Relaxed structures from a DFT study of these cases:
- Sn on Ga's site near the interface of amorphous HfO2 on amorphous InGa3Zn2O8
- Sn on Ga's site with added H near the interface of amorphous HfO2 on amorphous InGa3Zn2O8

They can include metastable forms and reference structures, such as a clean host or a free molecule. Learned potentials proposed many of the starting structures, and made any amorphous part.

A periodic cell (Ga29HHf40In10O160SnZn20, charge +2), relaxed in r2SCAN:
261
Lattice="11 0 0 0 11 0 0 0 25.96" pbc="T T T"
O 6.394 8.367 0.002
Ga 0.94 4.906 0.153
O 0.694 1.41 0.446
Ga 1.897 9.366 0.531
O 4.449 10.923 0.625
O 4.622 5.735 0.728
O 0.628 8.054 0.809
Zn 4.922 1.826 0.93
O 10.361 5.849 0.937
O 3.52 8.439 0.885
In 9.785 2.399 1.038
O 7.794 9.922 1.35
O 1.931 5.567 1.62
O 7.298 5.828 1.736
Zn 7.388 0.809 1.777
Zn 7.21 7.93 1.784
In 9.866 9.781 1.883
O 1.09 10.353 1.912
Zn 5.824 4.528 2.034
O 3.283 1.933 2.068
O 6.319 2.577 2.132
Ga 4.627 9.736 2.071
Ga 1.497 1.287 2.169
Zn 2.775 3.815 2.27
Ga 0.581 6.784 2.27
In 3.565 6.766 2.414
O 9.166 7.737 2.371
O 9.441 0.847 2.489
O 9.013 3.668 2.485
Ga 9.039 5.54 2.538
O 0.921 3.109 2.567
O 5.377 8.057 2.784
O 5.883 0.008 3.002
O 1.786 7.833 3.191
O 4.235 4.713 3.259
O 3.428 10.138 3.417
Zn 4.175 0.988 3.629
Zn 7.683 2.868 3.585
O 10.744 5.741 3.56
Ga 1.583 9.655 3.681
O 1.232 0.686 4.043
O 10.378 9.582 4.043
Ga 0.461 4.11 4.069
O 8.349 5.936 4.317
In 10.154 0.755 4.54
Ga 6.834 10.561 4.495
Ga 5.612 7.77 4.631
In 9.181 7.845 4.553
O 3.745 6.849 4.66
O 7.225 8.797 4.695
O 8.106 0.862 4.985
O 10.394 2.927 5.034
O 6.808 3.462 5.12
Ga 3.771 4.96 5.064
O 3.741 1.924 5.186
O 1.926 4.634 5.157
O 1.75 9.332 5.546
Ga 7.43 5.087 5.626
O 6.028 6.274 5.606
Ga 2.895 7.971 5.848
O 5.904 0.167 5.976
In 2.034 1.029 5.968
Zn 5.248 2.666 6.081
O 4.684 8.603 6.258
O 9.869 7.7 6.54
O 10.86 0.197 6.591
Zn 0.105 9.185 6.6
O 4.365 4.338 6.706
Ga 7.5 0.996 6.793
Ga 10.561 3.191 6.841
Zn 1.715 5.107 7.079
Ga 4.796 10.262 7.109
O 1.242 2.5 7.214
O 2.204 7.104 7.31
Zn 5.781 7.118 7.274
O 10.814 4.913 7.381
O 8.155 5.124 7.361
O 3.089 10.884 7.401
O 6.422 2.233 7.607
O 9.197 2.201 7.622
Ga 9.609 6.291 7.712
O 8.308 10.63 7.792
Ga 9.924 0.49 8.212
O 7.215 7.609 8.388
Ga 4.434 4.315 8.625
O 0.493 9.466 8.564
In 7.804 3.474 8.724
O 4.685 6.359 8.677
O 5.736 10.369 8.668
O 2.565 4.786 8.834
Zn 2.057 2.292 8.873
Ga 3.048 7.119 8.945
Ga 7.347 9.361 8.921
Ga 2.222 10.111 8.857
O 4.015 2.531 9.182
Zn 5.577 1.305 9.336
O 3.486 8.916 9.446
O 10.169 6.762 9.498
O 6.129 4.437 9.64
Ga 10.521 8.569 9.863
O 2.074 0.499 9.993
O 10.033 0.776 10.046
O 7.345 1.798 10.081
In 6.257 6.565 10.104
O 8.821 9.194 10.095
O 1.299 2.885 10.572
O 8.938 4 10.59
Ga 1.977 4.697 10.614
O 2.275 6.684 10.554
O 6.315 8.844 10.694
Ga 4.667 9.74 10.79
O 4.877 0.551 11.083
Ga 8.441 0.709 11.09
Zn 0.609 0.144 11.179
In 3.288 1.902 11.305
Sn 9.588 5.806 11.344
O 7.912 6.752 11.341
H 2.881 6.953 11.27
O 0.531 9.15 11.345
Zn 7.215 3.296 11.56
O 3.417 4.021 11.614
O 0.415 5.062 11.556
In 10.559 2.991 11.847
O 5.001 6.559 11.795
Ga 7.865 8.62 11.806
O 8.387 10.316 12.307
O 4.032 9.117 12.411
Ga 4.63 4.969 12.546
O 7.941 1.765 12.619
O 10.8 1.077 12.674
Ga 0.935 8.064 12.751
O 6.058 3.867 12.947
O 10.339 7.078 12.868
O 2.508 0.909 12.963
O 2.061 6.566 13.08
Zn 5.455 7.94 13.142
O 9.561 4.466 13.244
O 1.067 3.404 13.499
O 7.342 8.142 13.537
Zn 9.671 10.793 13.61
Zn 3.239 10.203 13.69
Hf 0.495 5.297 13.753
Hf 6.847 1.164 14.22
Hf 1.238 1.6 14.349
O 1.674 8.697 14.344
O 4.341 5.338 14.394
Zn 8.372 6.947 14.634
Hf 3.077 6.978 14.833
O 5.093 2.1 14.914
O 4.766 8.061 14.992
O 8.266 10.996 15.038
Hf 5.815 4.05 15.064
O 0.068 10.903 15.134
O 5.673 10.672 15.175
O 10.301 2.35 15.261
O 7.597 2.685 15.271
O 7.359 5.335 15.38
O 1.713 5.549 15.409
O 10.166 5.859 15.375
O 2.755 10.806 15.471
Hf 9.134 4.083 15.632
O 2.378 2.407 15.773
Hf 4.341 0.813 16.334
Hf 9.513 0.865 16.275
O 7.812 7.807 16.34
Hf 6.076 8.967 16.348
Hf 1.202 9.558 16.317
O 2.44 7.754 16.672
O 10.759 8.059 16.751
O 0.024 4.04 17.034
O 5.487 4.17 17.033
Hf 0.618 6.206 17.007
Hf 1.866 3.161 17.488
O 8.494 4.45 17.508
O 5.939 1.307 17.629
O 5.39 7.391 17.571
O 4.705 9.933 17.573
O 10.244 10.427 17.558
Hf 6.845 5.848 17.711
Hf 9.032 8.565 17.844
O 7.434 9.884 17.858
O 9.295 1.868 17.993
O 2.224 5.077 18.036
O 2.114 10.169 17.965
O 3.511 1.989 18.052
Hf 3.579 8.251 18.413
O 0.91 1.759 18.578
Hf 5.375 3.002 18.768
Hf 9.993 3.708 18.847
O 10.73 5.84 18.849
O 8.193 6.947 18.782
O 1.623 7.698 19.105
Hf 6.538 0.169 19.3
Hf 10.191 0.51 19.326
O 6.068 4.988 19.346
Hf 2.75 0.51 19.438
O 10.089 8.528 19.61
O 3.818 6.631 19.7
O 6.998 2.244 19.795
Hf 1.784 5.791 19.935
O 4.732 0.999 20.047
O 8.798 4.595 20.144
O 3.429 9.565 20.073
O 0.785 3.959 20.179
O 8.448 10.915 20.173
O 0.85 10.862 20.308
O 4.295 3.518 20.412
Hf 9.467 6.527 20.449
O 9.893 2.196 20.509
Hf 0.891 8.84 20.631
O 6.235 9.824 20.928
O 2.432 1.729 21.126
Hf 4.789 5.423 21.108
O 0.399 6.827 21.317
Hf 7.726 3.32 21.356
O 8.129 7.726 21.374
Hf 0.626 2.435 21.536
O 2.69 5.619 21.732
O 6.673 4.941 21.941
Hf 4.459 9.094 21.851
Hf 8.151 9.675 21.85
Hf 4.306 2.082 21.996
O 5.373 7.23 22.031
O 10.307 9.516 21.99
O 2.362 8.468 22.106
O 9.148 5.626 22.403
O 4.279 0.01 22.51
O 6.323 2.18 22.498
O 4.306 4.021 22.879
Hf 7.292 6.682 22.947
O 8.788 2.839 23.004
O 0.572 3.561 23.142
Hf 1.727 6.8 23.088
O 0.479 1.005 23.241
O 7.288 8.724 23.523
O 8.724 10.818 23.521
Hf 10.723 10.22 23.788
Hf 9.698 4.446 23.934
O 3.25 1.77 24.03
O 0.426 8.265 23.98
O 4.34 8.952 24.009
Hf 7.204 2.184 24.411
O 3.191 6.367 24.401
O 0.389 5.837 24.494
O 5.888 5.96 24.468
Hf 4.003 10.897 24.542
O 6.145 0.326 24.651
Hf 1.351 2.204 24.683
O 8.609 6.491 24.687
Hf 4.235 4.483 24.769
O 1.981 10.379 24.971
O 8.119 3.898 25.143
Hf 7.564 9.979 25.183
Hf 4.726 7.477 25.339
O 5.517 3.006 25.383
Hf 10.274 7.4 25.393
O 10.767 3.521 25.532
O 2.425 3.842 25.532
O 9.669 9.426 25.513
Zn 7.287 5.488 25.826
O 8.271 1.223 25.903

A periodic cell (Ga29HHf40In10O160SnZn20, charge +2), relaxed in r2SCAN:
261
Lattice="11 0 0 0 11 0 0 0 25.96" pbc="T T T"
O 6.303 8.401 0.005
Ga 0.848 4.938 0.162
O 0.603 1.455 0.483
Ga 1.81 9.403 0.556
O 4.38 10.963 0.648
O 4.52 5.763 0.755
O 0.522 8.106 0.826
Zn 4.83 1.871 0.93
O 3.437 8.478 0.913
In 9.684 2.443 1.048
O 10.263 5.885 0.957
O 7.703 9.965 1.347
O 1.828 5.616 1.633
O 7.205 5.862 1.722
Zn 7.291 0.847 1.77
Zn 7.112 7.968 1.781
In 9.784 9.831 1.872
O 1.014 10.396 1.942
Zn 5.706 4.585 2.032
O 3.2 1.984 2.088
O 6.211 2.633 2.143
Ga 4.539 9.781 2.099
Ga 1.415 1.334 2.191
Zn 2.678 3.867 2.263
Ga 0.476 6.83 2.281
In 3.463 6.819 2.443
O 9.071 7.797 2.363
O 9.346 0.888 2.498
O 8.917 3.702 2.522
Ga 8.934 5.578 2.534
O 0.833 3.158 2.607
O 5.282 8.094 2.826
O 5.804 0.063 3.03
O 1.687 7.877 3.207
O 4.115 4.778 3.292
O 3.348 10.198 3.45
Zn 4.103 1.056 3.649
Zn 7.541 2.937 3.596
O 10.624 5.798 3.581
Ga 1.507 9.695 3.713
O 1.157 0.74 4.067
Ga 0.349 4.168 4.091
O 10.297 9.641 4.056
O 8.197 6.016 4.29
In 10.074 0.818 4.535
In 9.08 7.908 4.523
Ga 6.751 10.614 4.522
O 3.625 6.904 4.721
Ga 5.511 7.817 4.68
O 7.128 8.847 4.729
O 8.038 0.901 5.025
O 10.316 2.977 5.084
O 6.647 3.549 5.123
Ga 3.612 5.019 5.084
O 3.67 2.011 5.206
O 1.78 4.704 5.213
Ga 7.301 5.167 5.611
O 1.668 9.371 5.59
O 5.912 6.351 5.712
Ga 2.787 7.999 5.947
O 5.852 0.203 6.027
In 1.956 1.125 5.977
Zn 5.125 2.785 6.154
O 4.577 8.659 6.293
O 9.805 7.762 6.492
O 10.809 0.273 6.59
Zn 10.998 9.264 6.593
Ga 7.465 1.019 6.832
O 4.102 4.44 6.795
Ga 10.486 3.233 6.891
Ga 4.732 10.303 7.145
Zn 1.629 5.214 7.16
O 1.19 2.586 7.28
O 8.122 5.142 7.292
O 2.055 7.177 7.417
Zn 5.567 7.204 7.373
O 3.03 10.979 7.415
O 10.747 4.949 7.478
O 6.36 2.276 7.6
Ga 9.519 6.352 7.63
O 9.133 2.203 7.662
O 8.282 10.645 7.866
Ga 9.923 0.474 8.263
O 7.171 7.609 8.369
In 7.75 3.568 8.697
Ga 4.294 4.514 8.7
O 0.311 9.719 8.655
O 5.72 10.355 8.684
O 4.463 6.519 8.807
Ga 2.155 10.124 8.819
Zn 1.972 2.194 8.916
Ga 7.362 9.345 8.932
Zn 5.514 1.45 9.248
O 3.873 2.705 9.166
O 2.408 5.177 9.203
Ga 2.7 7.167 9.211
O 9.952 6.939 9.385
O 3.446 8.956 9.377
O 6.055 4.577 9.506
O 2.09 0.467 10.018
O 9.899 0.836 10.105
O 7.193 2.063 10.126
In 6.185 6.627 10.089
Ga 10.666 8.647 10.068
O 8.84 9.213 10.294
O 9.023 4.077 10.521
O 1.327 7.693 10.493
O 6.331 8.79 10.635
Ga 4.691 9.777 10.627
O 1.21 2.72 10.658
Ga 1.894 4.425 10.8
O 4.903 0.58 10.885
Zn 0.565 0.359 11.137
Ga 8.298 0.966 11.066
Sn 9.707 5.919 11.08
In 3.368 1.853 11.292
O 7.782 6.216 11.465
Zn 7.31 3.569 11.583
O 3.452 3.945 11.64
O 0.368 4.986 11.582
O 4.989 6.589 11.8
Ga 7.783 9.04 11.822
O 0.116 9.504 11.891
In 10.361 2.985 12.054
H 7.619 6.782 12.31
O 4.168 9.184 12.294
O 7.552 10.774 12.3
Ga 1.195 7.965 12.415
Ga 4.583 5.015 12.532
O 8.352 2.111 12.554
O 10.432 7.015 12.7
O 10.968 1.138 12.804
O 6.084 4.011 12.9
O 2.787 0.868 12.99
O 2.186 6.43 12.984
Zn 5.474 7.975 13.091
O 7.511 7.908 13.231
O 1.258 3.506 13.456
Zn 10.341 10.38 13.502
O 9.721 4.296 13.618
Zn 3.383 10.126 13.678
Hf 0.508 5.36 13.779
Hf 7.314 0.916 14.133
Hf 1.492 1.72 14.233
O 1.867 8.614 14.179
O 4.353 5.298 14.402
Zn 8.529 6.906 14.681
O 8.857 10.747 14.721
O 5.619 2.083 14.772
Hf 3.152 6.962 14.786
O 4.883 8.037 14.931
Hf 5.859 4.096 14.991
O 0.482 10.936 15.135
O 7.511 5.173 15.251
O 6.054 10.662 15.256
O 8.326 2.228 15.357
O 1.747 5.575 15.43
O 10.214 5.983 15.421
O 3.22 10.576 15.538
O 2.88 2.353 15.586
O 0.07 2.397 15.656
Hf 9.304 4.063 15.719
Hf 9.812 0.918 16.138
Hf 4.535 0.998 16.158
O 7.873 7.887 16.205
Hf 1.47 9.517 16.22
Hf 6.116 8.936 16.447
O 2.605 7.718 16.651
O 10.914 8.149 16.719
O 5.563 4.097 16.992
O 10.979 4.234 17.086
Hf 0.699 6.284 17.069
Hf 1.788 3.102 17.176
O 8.466 4.453 17.538
O 5.417 7.276 17.549
O 10.13 10.464 17.525
O 5.915 1.297 17.611
Hf 6.835 5.753 17.837
Hf 9.103 8.58 17.765
O 9.427 1.93 17.905
O 3.486 2.022 17.947
O 4.895 9.829 17.895
O 7.466 9.811 17.864
O 2.139 10.167 17.93
O 2.199 4.904 18.064
O 0.989 1.844 18.5
Hf 3.633 8.188 18.471
O 8.206 6.967 18.727
Hf 5.281 2.96 18.774
Hf 9.998 3.753 18.888
O 10.732 5.873 18.89
O 1.624 7.615 19.018
Hf 6.388 0.043 19.229
Hf 10.047 0.519 19.276
Hf 2.656 0.597 19.343
O 6.034 4.916 19.41
O 10.108 8.537 19.558
O 3.811 6.584 19.718
O 6.901 2.202 19.781
Hf 1.75 5.717 19.94
O 4.617 1.004 20.007
O 3.241 9.525 20.112
O 8.336 10.891 20.128
O 8.756 4.628 20.172
O 0.753 10.896 20.202
O 0.663 3.993 20.315
O 4.215 3.519 20.43
Hf 9.449 6.58 20.448
O 9.819 2.192 20.477
Hf 0.933 8.869 20.542
O 6.123 9.812 20.931
O 2.335 1.73 21.128
Hf 4.724 5.402 21.187
Hf 7.627 3.316 21.301
O 0.388 6.878 21.288
O 8.052 7.752 21.34
Hf 0.527 2.398 21.564
O 2.633 5.642 21.756
Hf 8.073 9.698 21.821
Hf 4.354 9.11 21.874
O 10.248 9.55 21.942
Hf 4.209 2.08 21.989
O 6.625 4.954 21.975
O 5.291 7.243 22.05
O 2.276 8.506 22.157
O 9.127 5.719 22.424
O 4.196 0.029 22.523
O 6.231 2.199 22.49
O 4.229 4.03 22.896
Hf 7.232 6.719 22.943
O 8.712 2.87 22.954
Hf 1.631 6.831 23.085
O 0.496 3.55 23.174
O 0.404 1.009 23.266
O 7.213 8.749 23.512
O 8.64 10.838 23.499
Hf 10.627 10.223 23.75
Hf 9.635 4.457 23.901
O 3.166 1.794 24.046
O 0.325 8.281 23.982
O 4.26 8.978 24.03
Hf 7.12 2.218 24.389
O 3.102 6.391 24.414
O 0.304 5.862 24.509
O 5.795 5.986 24.481
Hf 3.926 10.925 24.559
O 6.066 0.359 24.653
Hf 1.268 2.222 24.709
O 8.507 6.542 24.703
Hf 4.145 4.511 24.782
O 1.916 10.414 25.002
O 8.045 3.928 25.106
Hf 7.479 10.002 25.173
O 5.441 3.04 25.387
Hf 10.177 7.427 25.399
Hf 4.636 7.499 25.351
O 10.674 3.557 25.548
O 9.574 9.457 25.505
O 2.342 3.863 25.567
Zn 7.207 5.503 25.814
O 8.182 1.271 25.904

A periodic cell (Ga29HHf40In10O160SnZn20, charge +2), relaxed in r2SCAN:
261
Lattice="11 0 0 0 11 0 0 0 25.96" pbc="T T T"
O 6.319 8.405 0.004
Ga 0.883 4.938 0.152
O 0.644 1.472 0.5
Ga 1.826 9.427 0.566
O 4.379 10.973 0.648
O 4.542 5.77 0.771
O 0.501 8.159 0.85
Zn 4.849 1.876 0.938
O 10.296 5.899 0.943
O 3.446 8.488 0.911
In 9.724 2.448 1.057
O 7.737 9.969 1.335
O 1.854 5.629 1.618
Zn 7.318 0.851 1.748
O 7.222 5.866 1.729
Zn 7.127 7.977 1.781
In 9.814 9.828 1.875
Zn 5.716 4.593 2.042
O 1.054 10.421 1.961
O 3.23 2 2.106
O 6.245 2.651 2.116
Ga 4.547 9.799 2.103
Ga 1.447 1.35 2.215
Zn 2.704 3.882 2.287
Ga 0.505 6.843 2.271
O 9.071 7.793 2.377
O 9.368 0.897 2.502
O 8.958 3.721 2.518
Ga 8.955 5.601 2.54
In 3.483 6.83 2.457
O 0.867 3.177 2.635
O 5.293 8.112 2.825
O 5.819 0.086 3.008
O 1.716 7.892 3.193
O 4.118 4.803 3.325
O 3.374 10.202 3.477
Zn 7.582 2.923 3.568
O 10.651 5.824 3.572
Zn 4.106 1.06 3.681
Ga 1.523 9.705 3.731
O 10.318 9.655 4.046
O 1.177 0.76 4.09
Ga 0.355 4.194 4.103
O 8.239 6.009 4.31
In 10.095 0.836 4.546
In 9.094 7.926 4.53
Ga 6.775 10.642 4.497
O 3.632 6.93 4.747
Ga 5.519 7.853 4.68
O 7.14 8.876 4.721
O 8.056 0.929 5.015
O 10.323 3.018 5.105
O 6.633 3.529 5.065
Ga 3.607 5.047 5.125
O 3.642 2.058 5.207
O 1.764 4.768 5.256
Ga 7.273 5.139 5.564
O 1.664 9.362 5.598
O 5.938 6.381 5.684
O 5.842 0.253 5.975
In 1.933 1.2 6.015
Ga 2.826 8.038 5.976
Zn 5.131 2.791 6.135
O 4.621 8.671 6.317
O 9.767 7.818 6.514
O 10.844 0.308 6.604
Zn 0.017 9.28 6.643
Ga 7.456 1.044 6.819
O 4.187 4.461 6.798
Ga 10.447 3.353 6.911
Zn 1.459 5.397 7.122
Ga 4.754 10.34 7.118
O 1.148 2.675 7.305
O 7.991 5.11 7.289
O 3.046 -0.001 7.405
Zn 5.672 7.193 7.374
O 10.597 5.095 7.492
O 2.09 7.243 7.466
O 6.343 2.288 7.598
O 9.127 2.261 7.661
Ga 9.165 6.516 7.675
O 8.312 10.685 7.82
Ga 9.927 0.549 8.249
O 7.382 7.577 8.272
O 5.774 10.385 8.629
In 7.719 3.556 8.726
Ga 4.274 4.517 8.696
O 0.379 9.7 8.651
O 4.536 6.559 8.798
Ga 2.195 10.156 8.832
Zn 1.933 2.244 8.931
Ga 7.421 9.352 8.895
Zn 5.486 1.42 9.234
O 3.849 2.711 9.194
O 2.442 5.237 9.226
H 10.868 6.31 9.293
Ga 2.768 7.213 9.253
O 10.054 6.822 9.441
O 3.485 9.001 9.433
O 6.014 4.533 9.589
O 2.089 0.517 10.016
O 9.948 0.88 10.09
O 7.215 1.934 10.083
In 6.181 6.587 10.145
Ga 10.7 8.672 10.084
O 8.893 9.206 10.165
O 1.361 7.724 10.517
O 6.344 8.8 10.537
O 1.151 2.783 10.646
O 8.848 4.086 10.596
Ga 4.736 9.778 10.689
Ga 1.868 4.476 10.811
O 4.909 0.598 10.927
Ga 8.325 0.832 11.038
Zn 0.611 0.322 11.185
O 7.91 6.82 11.232
In 3.344 1.866 11.32
Zn 7.148 3.361 11.55
O 0.348 5.13 11.501
Sn 9.477 5.785 11.558
O 3.395 3.953 11.698
Ga 7.848 8.7 11.746
O 4.986 6.607 11.853
O 0.057 9.495 11.869
In 10.328 2.945 11.96
O 7.913 10.531 12.287
O 4.289 9.238 12.386
Ga 1.136 7.975 12.461
O 8.21 1.99 12.56
Ga 4.555 5.027 12.566
O 10.822 1.084 12.771
O 6.048 3.988 12.896
O 10.451 7.071 12.878
O 2.591 0.86 12.954
O 2.174 6.426 13.005
Zn 5.569 7.98 13.173
Zn 9.861 10.409 13.236
O 9.546 4.519 13.261
O 1.08 3.469 13.39
O 7.5 8.107 13.478
Zn 3.297 10.147 13.661
Hf 0.532 5.347 13.762
Hf 7.199 0.903 14.128
O 1.847 8.627 14.184
Hf 1.312 1.681 14.268
O 4.346 5.27 14.44
Zn 8.438 6.881 14.658
O 5.432 2.014 14.753
Hf 3.139 6.968 14.802
O 8.705 10.73 14.794
Hf 5.83 4.014 14.994
O 4.864 7.995 14.99
O 0.402 0.026 15.243
O 10.622 2.454 15.324
O 7.465 5.133 15.267
O 5.967 10.623 15.265
O 8.051 2.238 15.373
O 1.75 5.548 15.415
O 10.196 5.835 15.405
O 3.115 10.578 15.53
O 2.659 2.334 15.636
Hf 9.229 4.024 15.74
Hf 9.677 0.891 16.122
Hf 4.511 0.879 16.213
Hf 1.377 9.536 16.233
O 7.81 7.678 16.348
Hf 6.116 8.899 16.439
O 2.543 7.705 16.653
O 10.86 8.072 16.7
O 5.56 4.094 16.988
Hf 0.693 6.225 17.044
O 0.06 4.096 17.079
Hf 1.916 3.129 17.321
O 8.508 4.436 17.547
O 10.149 10.417 17.516
O 5.97 1.293 17.605
O 5.388 7.309 17.604
Hf 6.863 5.804 17.763
Hf 9.103 8.531 17.792
O 7.473 9.787 17.84
O 4.85 9.892 17.78
O 9.429 1.902 17.903
O 2.138 10.117 17.942
O 3.554 1.99 17.973
O 2.263 4.98 18.068
Hf 3.604 8.215 18.448
O 1.021 1.784 18.501
Hf 5.361 2.967 18.765
O 8.209 6.927 18.791
Hf 10.051 3.708 18.888
O 10.75 5.833 18.869
O 1.624 7.634 19.053
Hf 6.45 0.062 19.225
Hf 10.114 0.491 19.251
Hf 2.712 0.541 19.363
O 6.068 4.942 19.365
O 10.111 8.508 19.57
O 3.812 6.611 19.729
O 6.964 2.201 19.784
O 4.683 0.988 20.014
Hf 1.776 5.742 19.953
O 3.311 9.541 20.104
O 8.389 10.877 20.108
O 8.819 4.585 20.184
O 0.798 10.873 20.223
O 0.743 3.957 20.269
O 4.271 3.509 20.411
O 9.889 2.16 20.467
Hf 9.462 6.54 20.461
Hf 0.925 8.854 20.571
O 6.168 9.797 20.907
O 2.392 1.702 21.115
Hf 4.761 5.406 21.145
Hf 7.665 3.315 21.317
O 0.401 6.847 21.303
O 8.098 7.738 21.367
Hf 0.584 2.376 21.554
O 2.665 5.627 21.759
Hf 8.102 9.688 21.813
Hf 4.402 9.099 21.87
O 10.28 9.53 21.948
Hf 4.26 2.071 21.98
O 6.652 4.953 21.956
O 5.322 7.232 22.047
O 2.314 8.489 22.133
O 9.134 5.692 22.44
O 4.251 0.018 22.523
O 6.273 2.188 22.493
O 4.267 4.02 22.881
O 8.752 2.846 22.956
Hf 7.246 6.715 22.954
Hf 1.671 6.822 23.088
O 0.532 3.536 23.159
O 0.437 1.002 23.259
O 7.2 8.76 23.493
O 8.666 10.828 23.486
Hf 10.658 10.219 23.753
Hf 9.678 4.431 23.892
O 3.197 1.785 24.032
O 0.381 8.284 23.989
O 4.27 8.968 24.031
Hf 7.146 2.219 24.398
O 3.129 6.382 24.42
O 0.329 5.857 24.496
O 5.814 5.982 24.488
Hf 3.953 10.918 24.557
O 6.094 0.359 24.671
Hf 1.306 2.21 24.711
O 8.514 6.596 24.712
Hf 4.179 4.505 24.762
O 1.928 10.433 25.003
O 8.067 3.949 25.081
Hf 7.506 9.99 25.159
O 5.465 3.036 25.381
Hf 10.209 7.425 25.39
Hf 4.65 7.496 25.367
O 10.708 3.555 25.545
O 2.371 3.861 25.547
O 9.597 9.458 25.485
Zn 7.242 5.515 25.821
O 8.226 1.287 25.899
